Relaxed surfaces of Mg2HgZnS4 (I-42m)

Miller indices refer to the conventional cell with roughly a = 5.7 Å, c = 11.2 Å. A slab's termination, or an adsorbate's site, needn't be the most stable one. Unless it was free, the lattice is the bulk crystal's, which may come from another functional.

A (001) slab (3 Hg, 6 Mg, 12 S and 3 Zn atoms), relaxed in r2SCAN with the first 10 atoms held:
24
Lattice="5.6904 0 0 0 5.6904 0 0 0 31.0501" pbc="T T F"
Hg 0 0 12.737
Zn 2.845 2.845 12.737
S 4.168 1.522 14.142
S 1.522 4.168 14.142
Mg 2.845 0 15.525
Mg 0 2.845 15.525
S 1.323 1.323 16.908
S 4.367 4.367 16.908
Zn 0 0 18.313
Hg 2.845 2.845 18.313
Zn 0 0 8.321
S 4.199 1.492 8.514
S 1.492 4.199 8.514
Mg 2.845 0 9.94
Mg 0 2.845 9.94
S 1.511 1.511 11.332
S 4.18 4.18 11.332
S 4.369 1.321 19.718
S 1.321 4.369 19.718
Mg 2.845 0 21.116
Mg 0 2.845 21.116
S 1.635 1.635 22.54
S 4.056 4.056 22.54
Hg 0 0 22.798

A (102) slab (6 Hg, 12 Mg, 24 S and 6 Zn atoms), relaxed in r2SCAN:
48
Lattice="5.6904 0 0 0 15.9349 0 0 0 24.4322" pbc="T T F"
S 1.264 6.069 6.974
S 1.507 2.1 7.078
S 1.376 9.879 7.205
S 1.556 13.837 7.166
Mg 0.236 4.022 7.625
Hg 0.367 0.004 7.679
Zn 0.312 7.976 7.71
Mg 0.255 11.916 7.669
Hg 2.718 5.948 9.017
Mg 2.778 1.954 9.142
Zn 2.771 13.896 9.13
S 4.301 7.979 9.23
Mg 2.801 9.91 9.159
S 4.109 11.972 9.202
S 4.252 3.895 9.33
S 4.097 15.831 9.305
S 1.24 1.976 11.09
S 1.451 13.95 11.115
S 1.273 5.835 11.23
S 1.466 9.801 11.244
Zn 5.618 3.927 11.262
Mg 5.627 7.882 11.297
Hg 5.628 11.879 11.325
Mg 5.595 15.85 11.257
Hg 2.783 1.863 13.107
Mg 2.782 5.86 13.135
S 4.312 3.941 13.188
S 4.118 7.907 13.202
Zn 2.773 9.815 13.17
Mg 2.749 13.827 13.175
S 4.085 11.766 13.342
S 4.296 15.727 13.317
S 1.407 9.847 15.102
S 1.252 13.846 15.127
S 1.264 1.77 15.23
S 1.456 5.763 15.202
Mg 5.646 3.832 15.273
Mg 5.623 11.788 15.29
Zn 5.617 15.781 15.302
Hg 5.563 7.794 15.415
Zn 3.157 5.766 16.722
Mg 3.1 1.826 16.763
Mg 3.081 9.72 16.807
Hg 3.212 13.738 16.753
S 4.221 3.863 17.227
S 4.401 15.84 17.266
S 4.352 11.642 17.354
S 4.109 7.673 17.458

A (001) slab (3 Hg, 6 Mg, 12 S and 3 Zn atoms), relaxed in r2SCAN with the first 8 atoms held:
24
Lattice="5.6904 0 0 0 5.6904 0 0 0 29.6449" pbc="T T F"
Zn 0 0 12.737
Hg 2.845 2.845 12.737
S 4.367 1.323 14.142
S 1.323 4.367 14.142
Mg 2.845 0 15.525
Mg 0 2.845 15.525
S 1.522 1.522 16.908
S 4.168 4.168 16.908
Hg 0 0 5.274
Zn 2.845 2.845 8.293
S 4.336 1.354 8.513
S 1.354 4.336 8.513
Mg 2.845 0 9.941
Mg 0 2.845 9.941
S 1.334 1.334 11.332
S 4.356 4.356 11.332
Zn 2.845 2.845 18.27
Hg 0 0 18.386
S 4.113 1.577 19.727
S 1.577 4.113 19.727
Mg 2.845 0 21.113
Mg 0 2.845 21.113
S 0.753 0.753 22.354
S 4.937 4.937 22.354

A (110) slab (3 Hg, 6 Mg, 12 S and 3 Zn atoms), relaxed in r2SCAN with the first 8 atoms held:
24
Lattice="6.8768 0 0 -2.1681 6.5261 0 0 0 24.5199" pbc="T T F"
Hg 0 0 11.184
S 2.399 0.923 11.184
Zn 2.354 3.263 11.184
S 4.589 3.958 11.184
S 1.215 4.085 13.055
Mg 3.438 0 13.196
Mg -1.084 3.263 13.196
S 5.737 0.822 13.336
S 2.244 0.635 7.069
S 4.814 4.196 7.069
Hg 2.759 2.971 7.541
Zn -1.935 6.358 7.667
S 5.67 0.871 9.059
Mg -1.073 3.315 9.122
Mg 1.224 6.499 9.122
S 1.22 4.082 9.322
S 2.231 0.722 15.198
S 4.727 4.181 15.198
Zn 6.86 0.012 15.279
Hg 2.268 3.325 15.303
Mg -0.798 3.075 16.854
Mg 1.539 6.314 16.854
S 5.839 0.749 17.223
S 1.264 4.05 17.506

A (114) slab (10 Hg, 20 Mg, 40 S and 10 Zn atoms), relaxed in r2SCAN with the first 32 atoms held:
80
Lattice="10.5854 0 0 -4.4675 14.8868 0 0 0 24.7043" pbc="T T F"
S 3.834 7.125 10.509
S -3.692 14.568 10.509
Hg 4.467 2.514 10.598
Zn 5.997 6.236 10.598
Hg 7.526 9.958 10.598
Zn -1.529 13.679 10.598
S 2.091 3.491 10.669
S 5.15 10.934 10.669
Mg 8.231 3.143 11.744
Mg -0.825 6.865 11.744
Mg 0.704 10.586 11.744
Mg 2.234 14.308 11.744
S 4.39 0.219 11.753
S 6.026 4.201 11.753
S 7.449 7.663 11.753
S -1.501 11.644 11.753
S -0.754 4.66 12.8
S 2.305 12.104 12.8
Hg 10.464 0.05 12.89
Zn 1.408 3.771 12.89
Hg 2.938 7.493 12.89
Zn 4.467 11.215 12.89
S 8.088 1.026 12.961
S 0.561 8.47 12.961
Mg 3.642 0.678 14.036
S 1.437 1.736 14.045
Mg 5.172 4.4 14.036
S 2.86 5.198 14.045
Mg 6.701 8.122 14.036
S 4.496 9.18 14.045
Mg -2.355 11.843 14.036
S 5.919 12.641 14.045
S 1.397 1.59 7.12
S 2.905 5.23 7.143
S 4.456 9.033 7.12
S 5.964 12.673 7.143
Mg 3.327 2.913 7.347
Mg 6.386 10.357 7.347
Mg 4.704 6.694 7.435
Mg -2.823 14.138 7.435
S 5.532 2.528 8.223
S -1.995 9.972 8.223
S 6.885 6.495 8.404
S -0.641 13.939 8.404
Hg 7.976 4.455 8.645
Hg 0.449 11.898 8.645
Zn 7.019 0.992 8.807
Zn -0.507 8.435 8.807
Mg 0.72 1.894 9.391
Mg 2.151 5.626 9.395
Mg 3.779 9.337 9.391
Mg 5.21 13.069 9.395
S 8.864 2.407 9.454
S -0.164 6.376 9.462
S 1.337 9.85 9.454
S 2.895 13.819 9.462
S 5.315 2.168 15.04
S -2.211 9.612 15.04
Zn 7.62 1.21 15.241
S 6.667 5.96 15.186
Zn 0.093 8.653 15.241
S -0.86 13.403 15.186
Hg -1.235 4.84 15.398
Hg 1.824 12.283 15.398
Mg 0.403 1.986 16.407
Mg 1.943 5.74 16.409
Mg 3.462 9.429 16.407
Mg 5.002 13.184 16.409
S 8.727 2.747 16.487
S -0.207 6.775 16.476
S 1.201 10.191 16.487
S 2.852 14.219 16.476
Hg 3.71 2.827 16.625
Zn 5.162 6.574 16.551
Hg 6.769 10.27 16.625
Zn -2.365 14.017 16.551
S 3.488 7.261 17.611
S -4.038 14.705 17.611
S 1.818 3.598 17.694
S 4.877 11.042 17.694
